Relaxed point defects in Ba2Bi2O5 (Pnma)

Each is one defect in a periodic cell, named by the atoms that it adds and removes. Nearby atoms may have rearranged, and its site needn't be the most stable one. Unless it was free, the lattice is the bulk crystal's, which may come from another functional.

One interstitial Bi atom (Ba16Bi17O40, charge +4, atomic moments summing to 0.9 μB), loosely relaxed in r2SCAN:
73
Lattice="0 6.4709 -8.1044 0 -6.4709 -8.1044 -14.7853 0 0" pbc="T T T"
O -1.276 0.143 -15.281
O -6.005 -0.087 -15.129
Ba -1.042 -1.67 -13.19
Ba -6.482 1.607 -13.153
Bi -12.021 -1.759 -13.131
O -3.939 -1.611 -13.149
O -8.735 0.257 -13.094
Bi -10.432 1.471 -13.136
O -13.434 -0.28 -12.992
Ba -8.241 -1.603 -11.25
O -6.013 -0.094 -11.164
O -1.396 0.166 -11.222
Ba -13.842 1.587 -11.178
Bi -2.815 1.653 -11.225
O -1.37 3.129 -11.182
O -6.029 3.377 -11.195
O -1.272 -3.294 -11.066
O -6.013 -3.105 -11.147
Bi -4.611 -1.595 -11.129
O -11.021 1.574 -11.086
Bi -11.338 -1.645 -9.314
Bi -10.354 -5.008 -9.153
O -9.547 -3.054 -9.188
Ba -1.353 -1.428 -9.216
O -9.3 -0.151 -9.163
O -3.435 1.499 -9.178
O -8.718 3.013 -9.185
Bi -11.973 4.695 -9.157
Ba -6.26 -4.876 -9.105
Bi -10.288 1.684 -9.087
Ba -6.349 1.658 -9.12
O -13.391 3.213 -9.075
Ba -0.934 4.783 -9.138
O -3.27 -4.499 -8.974
O -13.457 -0.592 -8.812
O -12.625 -3.348 -8.729
O -1.476 3.107 -7.154
Ba -13.565 -5.45 -7.113
O -0.798 -3.278 -7.124
O -6.175 -3.118 -7.052
Bi -13.484 -2.022 -7.114
Ba -8.402 -1.626 -7.088
Bi -4.759 -1.626 -7.132
O -11.308 -1.423 -7.106
O -6.139 -0.1 -7.056
O -1.498 0.112 -7.066
Ba -13.989 1.613 -7.098
Bi -2.904 1.633 -7.11
O -6.002 3.387 -7.05
Ba -8.348 4.917 -7.098
Bi -4.589 4.892 -7.077
O -11.526 5.078 -7.09
Bi -2.432 -4.654 -7.031
O -12.654 -3.338 -5.45
O -13.378 -0.566 -5.403
O -4.012 -1.643 -5.126
Bi -10.343 1.681 -5.106
Ba -6.492 1.663 -5.065
O -13.411 3.206 -5.126
O -9.542 -3.083 -5.016
O -9.293 -0.119 -5.044
O -8.785 3.028 -5.043
Bi -11.372 -1.636 -4.887
Ba -1.291 -1.46 -4.931
Bi -4.601 -1.616 -3.07
O -5.965 -0.082 -3.097
O -10.996 1.572 -3.083
Ba -8.23 -1.579 -2.96
Ba -13.811 1.642 -2.967
O -1.404 0.185 -2.918
Bi -2.747 1.745 -2.937
O -13.38 -0.296 -1.228
O -8.624 0.307 -1.111

One interstitial Bi atom (Ba16Bi17O40, charge +2, atomic moments summing to 0.8 μB), loosely relaxed in r2SCAN:
73
Lattice="0 6.4709 -8.1044 0 -6.4709 -8.1044 -14.7853 0 0" pbc="T T T"
O -1.388 0.057 -15.284
O -5.952 -0.059 -15.111
O -3.944 -1.724 -13.152
Ba -1.032 -1.677 -13.196
Bi -12.022 -1.677 -13.139
O -13.463 -0.192 -13.128
O -8.724 0.353 -13.108
Bi -10.428 1.558 -13.122
Ba -6.471 1.638 -13.144
Ba -8.267 -1.503 -11.191
O -5.923 -0.057 -11.188
Bi -2.801 1.596 -11.188
O -1.349 3.069 -11.181
O -6.061 3.406 -11.177
O -1.265 -3.403 -11.126
O -6.059 -3.063 -11.1
Bi -4.591 -1.617 -11.12
O -1.42 0.077 -11.135
O -10.979 1.392 -11.07
Ba -13.805 1.524 -11.103
Bi -11.636 -1.602 -9.516
O -9.565 -3.024 -9.303
Bi -10.365 -4.942 -9.153
Ba -1.064 -1.633 -9.21
O -3.46 1.612 -9.157
O -8.824 3.21 -9.188
Ba -0.927 4.769 -9.152
Ba -6.302 -4.839 -9.09
O -3.373 -4.648 -9.071
O -13.416 -0.36 -9.053
O -8.793 0.155 -9.135
Bi -10.19 1.666 -9.081
Ba -6.442 1.662 -9.106
O -13.387 3.265 -9.077
Bi -11.963 4.76 -9.123
O -12.848 -3.253 -9.019
O -11.324 -1.321 -7.412
Ba -13.769 -5.209 -7.151
Bi -2.66 -4.805 -7.065
O -1.113 -3.415 -7.086
Ba -8.555 -1.552 -7.074
Bi -4.796 -1.641 -7.131
O -1.42 0.065 -7.144
Bi -2.844 1.576 -7.121
Ba -13.929 1.677 -7.125
O -1.43 3.072 -7.147
O -6.097 3.404 -7.05
Bi -4.624 4.841 -7.075
Ba -8.416 4.963 -7.066
O -6.282 -3.071 -7.041
Bi -13.346 -1.774 -6.963
O -6.091 -0.065 -7.034
O -11.378 5.01 -7.036
O -12.645 -3.173 -5.348
O -13.311 -0.379 -5.238
O -4.023 -1.714 -5.12
Bi -10.229 1.623 -5.107
O -13.404 3.268 -5.134
Ba -1.318 -1.591 -5.007
O -8.765 0.174 -5.037
Ba -6.53 1.695 -5.041
O -8.885 3.193 -4.986
O -9.578 -2.998 -4.836
Bi -11.487 -1.576 -4.442
O -5.868 -0.049 -3.053
O -10.945 1.278 -3.104
Ba -13.789 1.507 -3.099
Bi -4.577 -1.645 -3.046
Ba -8.207 -1.468 -2.96
O -1.459 0.086 -2.988
Bi -2.778 1.671 -3.016
O -13.416 -0.24 -1.102
O -8.641 0.357 -1.041

O in place of one Ba atom (Ba15Bi16O41, charge +2), loosely relaxed in r2SCAN:
72
Lattice="0 6.4709 -8.1044 0 -6.4709 -8.1044 -14.7853 0 0" pbc="T T T"
O -0.882 0.25 -15.377
O -14.294 0.418 -15.414
O -5.996 -0.12 -15.156
O -3.878 -1.589 -13.179
Ba -6.563 1.534 -13.151
Bi -10.281 1.622 -13.194
Ba -0.918 -1.602 -13.117
O -8.907 0.076 -13.093
Bi -11.978 -1.783 -12.973
O -13.318 -0.269 -12.888
O -5.986 3.309 -11.27
O -5.938 -3.189 -11.233
Ba -8.26 -1.659 -11.159
Bi -4.559 -1.659 -11.157
O -5.971 -0.151 -11.198
Bi -2.809 1.576 -11.189
Ba -13.775 1.682 -11.236
O -1.429 3.105 -11.245
O -1.396 -3.37 -11.073
O -1.379 0.104 -11.063
O -10.849 1.87 -11.147
O -13.271 -2.959 -9.33
O -3.511 -5.152 -9.227
Ba -6.435 -4.941 -9.194
O -8.83 0.141 -9.212
O -3.465 1.815 -9.16
Ba -1.177 4.709 -9.226
Bi -10.177 -4.845 -9.097
O -8.723 -3.373 -9.145
Ba -0.773 -1.606 -9.145
Bi -11.882 -1.488 -9.15
O -13.259 0.035 -9.077
Ba -6.404 1.585 -9.145
Bi -10.19 1.693 -9.131
O -8.735 3.151 -9.136
O -13.51 3.537 -9.033
Bi -12.119 5 -8.855
O -2.26 -2.904 -7.287
Bi -3.177 -4.743 -7.215
O -1.45 0.153 -7.188
O -5.057 -3.552 -7.066
Ba -8.501 -1.585 -7.123
Bi -4.303 -1.552 -7.087
O -11.271 -1.525 -7.112
O -6.088 -0.422 -7.146
Ba -13.911 1.659 -7.084
Bi -2.845 1.669 -7.119
O -1.448 3.184 -7.09
Ba -8.393 4.825 -7.062
Bi -4.618 4.817 -7.078
O -6.002 3.299 -7.033
O -11.37 4.68 -6.955
O -8.794 -3.394 -5.168
O -13.429 -3.032 -5.075
Bi -12.011 -1.581 -5.108
Ba -0.957 -1.623 -5.142
O -3.871 -1.38 -5.05
O -13.381 -0.045 -5.1
Ba -6.512 1.529 -5.095
Bi -10.228 1.6 -5.054
O -8.835 0.079 -5.043
O -8.774 3.063 -5.004
O -13.448 3.263 -5.031
Ba -8.349 -1.671 -3.079
Bi -4.616 -1.633 -3.051
O -6.054 -0.17 -3.071
O -1.332 0.066 -3.06
Bi -2.749 1.559 -3.134
Ba -13.806 1.634 -2.96
O -10.874 1.563 -3.013
O -8.824 0.067 -1.033
O -13.782 0.058 -0.529

O in place of one Ba atom (Ba15Bi16O41, charge +4, atomic moments summing to 1.7 μB), loosely relaxed in r2SCAN:
72
Lattice="0 6.4709 -8.1044 0 -6.4709 -8.1044 -14.7853 0 0" pbc="T T T"
O -5.43 0.156 -15.216
O -1.387 0.461 -15.24
Bi -10.281 1.62 -13.273
O -8.842 0.119 -13.206
O -3.903 -1.771 -13.135
Bi -12.02 -1.747 -13.125
Ba -0.943 -1.629 -13.073
O -13.378 -0.232 -13.123
Ba -6.631 1.623 -13.052
Ba -13.732 1.612 -11.269
Ba -8.359 -1.592 -11.223
O -6.015 -0.128 -11.222
O -10.829 1.619 -11.21
O -6.019 3.374 -11.222
O -6.111 -3.124 -11.127
Bi -4.648 -1.661 -11.114
Bi -2.731 1.612 -11.078
O -1.356 -3.351 -10.977
O -1.339 0.092 -11.001
O -1.34 3.133 -11.012
Bi -10.639 -4.855 -9.433
Ba -6.71 -4.851 -9.269
O -3.77 -4.844 -9.194
O -12.276 -3.478 -9.178
O -8.732 0.103 -9.182
Bi -10.122 1.623 -9.196
O -8.726 3.137 -9.186
O -9.253 -3.351 -9.116
Ba -0.838 -1.581 -9.078
O -13.356 -0.39 -9.112
Ba -6.363 1.622 -9.134
O -3.455 1.616 -9.059
O -13.364 3.638 -9.126
Bi -11.603 4.715 -9.054
Ba -0.85 4.815 -9.086
Bi -11.595 -1.467 -9.045
Ba -13.818 1.63 -7.153
Bi -3.795 -4.846 -7.148
O -1.359 -3.718 -7.147
O -5.443 -3.382 -7.115
Ba -8.41 -1.609 -7.091
Bi -4.433 -1.471 -7.068
O -6.052 -0.256 -7.079
O -1.365 0.087 -7.11
Bi -2.743 1.619 -7.05
O -1.367 3.152 -7.116
O -6.052 3.499 -7.078
Bi -4.429 4.71 -7.067
Ba -8.421 4.842 -7.085
O -11.198 -1.293 -6.989
O -11.205 4.503 -7.004
O -0.751 -4.866 -6.694
Bi -10.132 1.615 -5.319
O -8.846 -3.342 -5.1
O -13.477 -0.033 -5.081
O -8.725 0.13 -5.123
Ba -6.454 1.622 -5.086
O -8.736 3.108 -5.099
O -13.474 3.267 -5.07
O -13.379 -3.006 -5.019
Ba -0.952 -1.608 -4.97
Bi -12.026 -1.487 -5.018
O -3.905 -1.467 -5.031
O -10.969 1.556 -3.354
Ba -8.363 -1.629 -3.119
Bi -4.647 -1.57 -3.008
O -6.109 -0.106 -3.025
Ba -13.81 1.615 -3.016
Bi -2.76 1.621 -3.019
O -1.368 0.108 -2.881
O -9.247 0.121 -0.989
O -12.28 0.262 -1.025

O in place of one Ba atom (Ba15Bi16O41, charge -2), loosely relaxed in r2SCAN:
72
Lattice="0 6.4709 -8.1044 0 -6.4709 -8.1044 -14.7853 0 0" pbc="T T T"
O -1.502 0.05 -15.264
O -5.855 -0.138 -15.182
O -13.56 -0.242 -13.469
O -3.853 -1.91 -13.259
Ba -0.968 -1.635 -13.155
Bi -11.985 -1.473 -13.151
Bi -10.024 1.574 -13.209
Ba -6.339 1.625 -13.201
O -8.558 0.12 -13.129
O -6.077 -3.066 -11.242
Bi -4.353 -1.842 -11.183
Ba -8.264 -1.67 -11.171
O -5.344 0.005 -11.185
O -10.564 1.641 -11.195
O -5.926 3.366 -11.183
O -1.248 -3.396 -11.082
O -2.125 -0.382 -11.031
Bi -3.108 1.431 -11.038
O -1.317 2.787 -11.002
O -2.447 3.822 -10.839
O -3.45 -4.967 -9.228
Ba -6.365 -4.866 -9.19
O -8.672 -3.36 -9.158
O -8.666 0.096 -9.194
Bi -10.116 1.578 -9.156
Bi -10.1 -4.846 -9.076
O -13.289 -3.201 -9.103
Bi -11.919 -1.663 -9.111
Ba -0.811 -1.618 -9.055
Ba -6.391 1.609 -9.137
O -8.737 3.116 -9.117
Ba -0.713 4.767 -9.061
O -3.547 1.491 -8.972
Bi -11.833 4.892 -9.024
O -13.347 -0.26 -8.818
O -13.214 3.45 -8.705
Bi -2.92 -4.929 -7.164
O -1.571 -3.375 -7.174
Bi -4.591 -1.554 -7.169
Bi -4.539 4.739 -7.171
Ba -13.979 -4.849 -7.072
O -5.9 -3.149 -7.108
O -11.108 -1.824 -7.134
Ba -8.334 -1.63 -7.105
O -6.056 -0.108 -7.082
Ba -13.833 1.571 -7.093
O -1.389 3.066 -7.066
O -6.021 3.309 -7.109
Ba -8.313 4.85 -7.086
O -1.408 0.052 -6.996
Bi -2.795 1.572 -6.97
O -11.109 5.1 -7.016
O -13.611 -2.813 -5.525
O -8.619 -3.388 -5.101
Bi -11.913 -1.781 -5.141
O -3.992 -1.499 -5.132
O -12.757 0.093 -5.104
O -8.927 0.084 -5.063
Bi -10.317 1.636 -5.078
Ba -6.613 1.623 -5.092
O -13.134 3.285 -5.087
Ba -1.129 -1.774 -4.984
O -8.838 3.138 -5.049
O -6.147 -0.083 -3.155
Ba -8.319 -1.642 -3.068
Bi -4.607 -1.506 -3.071
Bi -2.581 1.518 -3.089
O -1.107 0.095 -3.001
Ba -13.612 1.597 -3.032
O -10.763 1.681 -2.989
O -13.232 -0.061 -0.96
O -8.701 0.107 -1.042

O in place of one Ba atom (Ba15Bi16O41, charge -4), loosely relaxed in r2SCAN:
72
Lattice="0 6.4709 -8.1044 0 -6.4709 -8.1044 -14.7853 0 0" pbc="T T T"
O -2.384 -0.604 -15.258
O -5.863 -0.106 -15.086
Ba -0.981 -1.585 -13.223
O -3.978 -1.912 -13.082
Bi -11.983 -1.668 -13.061
O -8.719 0.14 -13.102
Bi -10.161 1.618 -13.148
Ba -6.383 1.625 -13.133
O -13.422 -0.232 -13.001
O -1.441 -3.288 -11.279
O -5.902 -0.122 -11.173
Ba -13.789 1.618 -11.167
O -5.913 3.373 -11.162
O -6.067 -3.097 -11.058
Bi -4.553 -1.692 -11.058
Ba -8.257 -1.611 -11.102
O -10.756 1.594 -11.1
Bi -2.742 1.627 -11.141
O -1.38 0.085 -11.05
O -1.365 3.154 -11.046
O -3.719 -4.837 -9.434
O -13.089 -2.985 -9.265
O -8.815 -3.328 -9.082
Ba -0.73 -1.821 -9.097
Bi -11.777 -1.467 -9.071
O -13.247 -0.033 -9.056
O -8.669 0.119 -9.124
Bi -10.085 1.613 -9.073
O -3.443 1.628 -9.129
O -8.689 3.124 -9.138
Bi -11.761 4.701 -9.082
Ba -0.741 5.095 -9.083
Bi -10.225 -4.855 -9.046
Ba -6.396 -4.851 -9.032
Ba -6.309 1.625 -9.034
O -13.202 3.241 -9.05
O -0.885 -4.923 -8.71
Bi -2.558 -4.852 -7.566
O -2.339 -2.643 -7.198
O -1.258 0.147 -7.194
O -1.238 3.093 -7.187
Bi -4.485 -1.555 -7.065
Ba -13.798 1.615 -7.054
Bi -2.674 1.629 -7.122
Bi -4.486 4.786 -7.064
O -5.879 -3.12 -6.99
Ba -8.276 -1.595 -7.022
O -11.242 -1.492 -6.982
O -6.101 -0.062 -6.996
O -6.134 3.306 -7.001
O -11.24 4.786 -6.989
Ba -8.28 4.842 -7.027
Ba -0.971 -1.658 -5.127
O -8.734 -3.36 -4.987
Bi -11.994 -1.545 -4.95
O -3.958 -1.388 -4.983
O -13.385 -0.046 -5.036
O -8.772 0.126 -4.969
Bi -10.202 1.616 -5.015
Ba -6.452 1.632 -5.025
O -8.795 3.125 -4.962
O -13.321 3.256 -5.033
O -13.384 -3.026 -4.903
O -1.468 0.037 -3.191
Bi -2.793 1.621 -3.25
Ba -8.245 -1.606 -2.998
Bi -4.544 -1.544 -2.956
O -6.039 -0.12 -2.973
O -10.798 1.602 -2.989
Ba -13.894 1.617 -2.764
O -13.094 -0.278 -1.211
O -8.79 0.111 -0.976

O in place of one Ba atom (Ba15Bi16O41, charge +1, atomic moments summing to 0.9 μB), loosely relaxed in r2SCAN:
72
Lattice="0 6.4709 -8.1044 0 -6.4709 -8.1044 -14.7853 0 0" pbc="T T T"
O -14.1 0.467 -15.47
O -0.615 0.294 -15.382
O -6.016 -0.128 -15.158
O -3.894 -1.611 -13.2
Ba -6.581 1.541 -13.157
Bi -10.289 1.627 -13.203
Ba -0.934 -1.646 -13.089
O -8.923 0.073 -13.098
Bi -11.998 -1.765 -13.008
O -13.356 -0.269 -12.989
Ba -13.784 1.644 -11.276
O -5.998 3.306 -11.268
O -5.952 -3.188 -11.226
Ba -8.273 -1.666 -11.156
Bi -4.568 -1.664 -11.168
O -5.982 -0.154 -11.207
Bi -2.819 1.563 -11.185
O -10.862 1.841 -11.152
O -1.431 3.086 -11.226
O -1.407 -3.38 -11.09
O -1.406 0.078 -11.08
O -13.331 -2.973 -9.312
Ba -1.118 4.677 -9.253
O -3.509 -5.14 -9.193
Ba -6.444 -4.938 -9.189
Bi -11.925 -1.511 -9.152
O -8.789 0.156 -9.232
Bi -10.182 -4.83 -9.08
O -8.704 -3.385 -9.136
Ba -0.799 -1.629 -9.114
O -13.309 0.021 -9.108
Bi -10.203 1.647 -9.136
Ba -6.422 1.582 -9.139
O -3.45 1.792 -9.146
O -8.811 3.171 -9.128
O -13.461 3.532 -9.077
Bi -11.991 4.91 -8.929
Bi -3.229 -4.688 -7.161
O -2.165 -2.969 -7.235
O -1.391 0.192 -7.178
O -5.075 -3.52 -7.058
Ba -8.56 -1.57 -7.117
O -11.345 -1.476 -7.086
Bi -4.38 -1.462 -7.121
O -6.179 -0.393 -7.114
Ba -13.87 1.629 -7.092
Bi -2.808 1.677 -7.104
O -1.434 3.216 -7.106
Ba -8.395 4.824 -7.05
Bi -4.631 4.817 -7.103
O -6.016 3.298 -7.046
O -11.346 4.644 -6.993
O -8.794 -3.399 -5.159
Ba -0.954 -1.634 -5.148
O -3.936 -1.328 -5.063
O -13.414 -0.028 -5.074
Ba -6.515 1.512 -5.095
O -13.459 -3.006 -5.024
Bi -12.032 -1.566 -5.049
O -8.829 0.089 -5.014
Bi -10.23 1.597 -5.043
O -8.779 3.062 -5.011
O -13.461 3.268 -5.035
Ba -8.355 -1.676 -3.078
Bi -4.621 -1.632 -3.06
Bi -2.76 1.541 -3.099
O -6.071 -0.175 -3.042
O -1.333 0.062 -3.009
Ba -13.801 1.646 -2.969
O -10.87 1.602 -3
O -8.853 0.059 -1.027
O -13.624 0.068 -0.551

O in place of one Ba atom (Ba15Bi16O41, charge +5, atomic moments summing to 2.6 μB), loosely relaxed in r2SCAN:
72
Lattice="0 6.4709 -8.1044 0 -6.4709 -8.1044 -14.7853 0 0" pbc="T T T"
O -5.435 0.152 -15.213
O -1.378 0.464 -15.22
Bi -10.3 1.627 -13.264
Bi -12.013 -1.743 -13.159
O -13.34 -0.202 -13.15
O -8.879 0.108 -13.193
O -3.89 -1.769 -13.138
Ba -0.973 -1.631 -13.064
Ba -6.648 1.62 -13.055
Ba -8.347 -1.594 -11.219
O -6.02 -0.127 -11.225
Ba -13.744 1.623 -11.235
O -10.862 1.628 -11.206
O -6.024 3.368 -11.228
O -6.101 -3.123 -11.13
Bi -4.643 -1.654 -11.116
Bi -2.717 1.611 -11.064
O -1.354 -3.349 -10.99
O -1.314 0.093 -10.998
O -1.321 3.133 -11.005
Bi -10.648 -4.856 -9.451
Ba -6.69 -4.852 -9.276
O -3.766 -4.845 -9.187
O -12.286 -3.473 -9.187
O -8.789 0.084 -9.176
Bi -10.157 1.628 -9.193
O -8.768 3.149 -9.177
O -9.294 -3.332 -9.117
Ba -0.828 -1.6 -9.076
O -13.317 -0.39 -9.128
Ba -6.375 1.621 -9.134
O -3.453 1.618 -9.057
O -13.337 3.644 -9.129
Ba -0.854 4.829 -9.078
Bi -11.567 -1.487 -9.038
Bi -11.584 4.734 -9.046
Ba -13.834 1.623 -7.163
Bi -3.799 -4.846 -7.14
O -1.354 -3.715 -7.127
O -5.448 -3.381 -7.111
Ba -8.379 -1.616 -7.082
Bi -4.431 -1.473 -7.074
O -6.047 -0.251 -7.083
O -1.345 0.083 -7.117
Bi -2.726 1.615 -7.059
O -1.346 3.149 -7.111
O -6.046 3.492 -7.078
Bi -4.426 4.71 -7.071
Ba -8.389 4.848 -7.079
O -11.172 -1.3 -6.984
O -11.177 4.509 -6.996
O -0.746 -4.863 -6.672
Bi -10.131 1.611 -5.326
O -8.871 -3.334 -5.09
O -13.464 -0.035 -5.096
O -8.735 0.121 -5.117
Ba -6.454 1.62 -5.085
O -8.757 3.118 -5.093
O -13.453 3.274 -5.081
O -13.356 -3.025 -5.037
Ba -0.98 -1.605 -4.964
Bi -12.025 -1.488 -5.045
O -3.897 -1.466 -5.035
O -10.994 1.554 -3.367
Ba -8.352 -1.631 -3.115
Bi -4.645 -1.579 -3.012
O -6.102 -0.109 -3.025
Ba -13.827 1.612 -3.011
Bi -2.766 1.621 -3.012
O -1.367 0.108 -2.888
O -9.287 0.102 -0.99
O -12.294 0.257 -1.031

O in place of one Ba atom (Ba15Bi16O41, charge +3, atomic moments summing to 0.9 μB), loosely relaxed in r2SCAN:
72
Lattice="0 6.4709 -8.1044 0 -6.4709 -8.1044 -14.7853 0 0" pbc="T T T"
O -5.428 0.154 -15.217
O -1.402 0.458 -15.249
Bi -10.269 1.623 -13.273
O -8.823 0.124 -13.211
O -3.915 -1.781 -13.132
Bi -12.02 -1.743 -13.106
Ba -0.905 -1.631 -13.073
O -13.403 -0.257 -13.108
Ba -6.623 1.623 -13.052
Ba -13.725 1.618 -11.308
Ba -8.382 -1.599 -11.223
O -6.012 -0.132 -11.226
O -10.8 1.626 -11.211
O -6.016 3.378 -11.227
O -6.127 -3.125 -11.125
Bi -4.655 -1.672 -11.111
Bi -2.746 1.611 -11.08
O -1.348 -3.352 -10.967
O -1.361 0.089 -11.005
O -1.364 3.134 -11.014
Bi -10.639 -4.854 -9.405
Ba -6.731 -4.851 -9.263
O -3.774 -4.845 -9.2
O -12.268 -3.473 -9.171
O -8.68 0.117 -9.193
Bi -10.084 1.624 -9.198
O -8.679 3.128 -9.192
O -9.22 -3.368 -9.108
Ba -0.831 -1.572 -9.077
Bi -11.605 -1.439 -9.076
O -13.381 -0.377 -9.105
Ba -6.359 1.622 -9.137
O -3.466 1.614 -9.056
O -13.388 3.629 -9.107
Bi -11.611 4.686 -9.07
Ba -0.847 4.801 -9.083
Bi -3.795 -4.847 -7.156
O -1.374 -3.719 -7.158
O -5.441 -3.383 -7.117
Ba -8.445 -1.598 -7.099
Bi -4.436 -1.47 -7.066
O -6.057 -0.26 -7.082
O -1.383 0.082 -7.109
Ba -13.805 1.623 -7.143
O -1.385 3.151 -7.11
O -6.056 3.501 -7.077
Bi -4.43 4.707 -7.063
Ba -8.449 4.835 -7.091
O -11.217 -1.286 -7.018
Bi -2.753 1.615 -7.047
O -11.218 4.505 -7.015
O -0.763 -4.867 -6.702
Bi -10.137 1.615 -5.306
O -8.823 -3.348 -5.109
O -13.474 -0.017 -5.075
O -8.715 0.137 -5.127
Ba -6.464 1.621 -5.087
O -8.725 3.102 -5.105
O -13.47 3.254 -5.064
O -13.407 -2.975 -4.999
Ba -0.909 -1.607 -4.972
Bi -12.023 -1.49 -5.004
O -3.919 -1.454 -5.029
O -10.936 1.564 -3.332
Ba -8.389 -1.624 -3.121
Bi -4.656 -1.559 -3.009
O -6.127 -0.105 -3.023
Ba -13.781 1.612 -3.022
Bi -2.745 1.62 -3.021
O -1.36 0.108 -2.866
O -9.216 0.139 -0.979
O -12.27 0.25 -1.026

O in place of one Ba atom (Ba15Bi16O41, charge -3, atomic moments summing to 0.8 μB), loosely relaxed in r2SCAN:
72
Lattice="0 6.4709 -8.1044 0 -6.4709 -8.1044 -14.7853 0 0" pbc="T T T"
O -2.367 -0.478 -15.223
O -5.923 -0.115 -15.052
Ba -0.967 -1.608 -13.189
O -3.976 -1.888 -13.084
Bi -12.007 -1.679 -13.093
O -8.767 0.126 -13.082
Bi -10.2 1.616 -13.13
Ba -6.454 1.618 -13.1
O -13.431 -0.227 -13.035
O -1.459 -3.288 -11.248
O -5.913 -0.131 -11.16
Ba -13.772 1.621 -11.192
O -5.915 3.37 -11.157
Bi -4.542 -1.677 -11.054
Ba -8.252 -1.63 -11.092
O -10.78 1.604 -11.077
Bi -2.731 1.625 -11.137
O -6.02 -3.118 -11.04
O -1.365 0.087 -11.04
O -1.36 3.159 -11.044
O -13.081 -2.943 -9.351
O -3.63 -4.845 -9.295
O -8.802 -3.34 -9.077
Ba -0.683 -1.764 -9.125
Bi -11.769 -1.433 -9.105
O -13.268 -0.024 -9.061
O -8.661 0.118 -9.122
Bi -10.073 1.615 -9.059
O -3.46 1.628 -9.133
O -8.668 3.118 -9.133
O -13.265 3.259 -9.06
Bi -11.761 4.661 -9.114
Ba -0.682 5.033 -9.118
Bi -10.229 -4.853 -9.05
Ba -6.395 -4.855 -9.01
Ba -6.323 1.621 -9.047
O -0.691 -4.924 -8.779
Bi -2.303 -4.856 -7.608
O -1.316 0.122 -7.204
O -1.313 3.126 -7.195
O -2.309 -2.758 -7.148
Ba -13.844 1.623 -7.076
Bi -2.716 1.625 -7.127
O -5.931 -3.123 -6.95
Ba -8.328 -1.607 -7.018
Bi -4.557 -1.564 -7.042
O -11.25 -1.503 -7.012
O -6.09 -0.077 -6.993
O -6.11 3.313 -6.993
O -11.255 4.753 -7.018
Ba -8.331 4.844 -7.022
Bi -4.557 4.791 -7.038
Ba -0.954 -1.628 -5.092
O -13.393 -0.037 -5.079
O -13.387 3.279 -5.074
O -8.772 -3.361 -4.971
Bi -12 -1.538 -4.981
O -3.966 -1.382 -4.988
O -8.762 0.124 -4.967
Bi -10.185 1.619 -5.021
Ba -6.454 1.623 -5.001
O -8.767 3.117 -4.965
O -13.406 -3.006 -4.919
O -1.475 0.048 -3.164
Bi -2.804 1.622 -3.184
Ba -8.243 -1.601 -2.989
Bi -4.535 -1.561 -2.956
O -10.789 1.619 -2.999
O -6.005 -0.112 -2.947
Ba -13.835 1.621 -2.821
O -13.066 -0.301 -1.284
O -8.794 0.11 -0.976

O in place of one Bi atom (Ba16Bi15O41, charge +1, atomic moments summing to 1.7 μB), loosely relaxed in r2SCAN:
72
Lattice="0 6.4709 -8.1044 0 -6.4709 -8.1044 -14.7853 0 0" pbc="T T T"
O -1.338 0.124 -15.243
O -6.017 -0.108 -15.143
Bi -11.957 -1.619 -13.189
O -3.871 -1.61 -13.201
Ba -0.97 -1.616 -13.18
O -13.346 -0.081 -13.213
O -8.95 0.132 -13.153
Ba -6.548 1.618 -13.173
Bi -10.272 1.721 -13.165
O -5.942 -3.124 -11.221
Ba -8.242 -1.62 -11.211
Bi -4.545 -1.616 -11.17
O -5.947 -0.111 -11.216
Bi -2.732 1.588 -11.155
O -5.973 3.344 -11.187
O -1.3 -3.343 -11.096
O -1.294 0.109 -11.086
Ba -13.753 1.615 -11.109
O -10.902 1.683 -11.116
O -1.326 3.103 -11.143
O -8.743 -3.351 -9.248
Bi -11.966 -1.631 -9.221
O -8.759 0.105 -9.241
O -8.759 3.129 -9.153
Bi -10.14 -4.855 -9.107
Ba -6.386 -4.855 -9.139
O -3.4 -4.844 -9.129
O -13.371 -3.136 -9.125
Ba -0.912 -1.621 -9.097
O -13.352 -0.108 -9.103
Bi -10.146 1.617 -9.107
Ba -6.391 1.617 -9.137
O -3.403 1.613 -9.128
O -13.382 3.345 -9.06
Bi -11.964 4.85 -9.138
Ba -0.903 4.853 -9.129
O -11.127 -1.687 -7.364
Ba -13.838 -4.892 -7.118
Bi -2.774 -4.868 -7.093
O -1.334 -3.379 -7.102
O -6.029 -3.138 -7.064
Ba -8.399 -1.623 -7.1
Bi -4.653 -1.619 -7.135
O -6.029 -0.101 -7.068
O -1.337 0.142 -7.104
Bi -2.777 1.632 -7.093
Ba -13.844 1.66 -7.115
O -1.343 3.113 -7.136
O -11.32 4.847 -7.107
Ba -8.396 4.851 -7.084
Bi -4.624 4.852 -7.106
O -6.016 3.341 -7.034
O -12.627 -1.618 -5.068
O -3.974 -1.617 -5.096
Ba -1.248 -1.619 -5.069
Bi -10.272 1.511 -5.06
Ba -6.549 1.612 -5.069
O -13.35 3.318 -5.105
O -8.781 -3.346 -5.019
O -13.395 -2.769 -4.992
O -13.398 -0.467 -5.022
O -8.786 0.101 -5.021
O -8.945 3.095 -5.048
O -5.972 -0.112 -3.082
Bi -2.733 1.646 -3.053
Ba -8.281 -1.62 -3.048
Bi -4.583 -1.62 -3.041
O -1.325 0.132 -3.036
Ba -13.756 1.612 -3.011
O -10.9 1.552 -3.011
O -13.379 -0.114 -0.955
O -8.76 0.098 -1.046
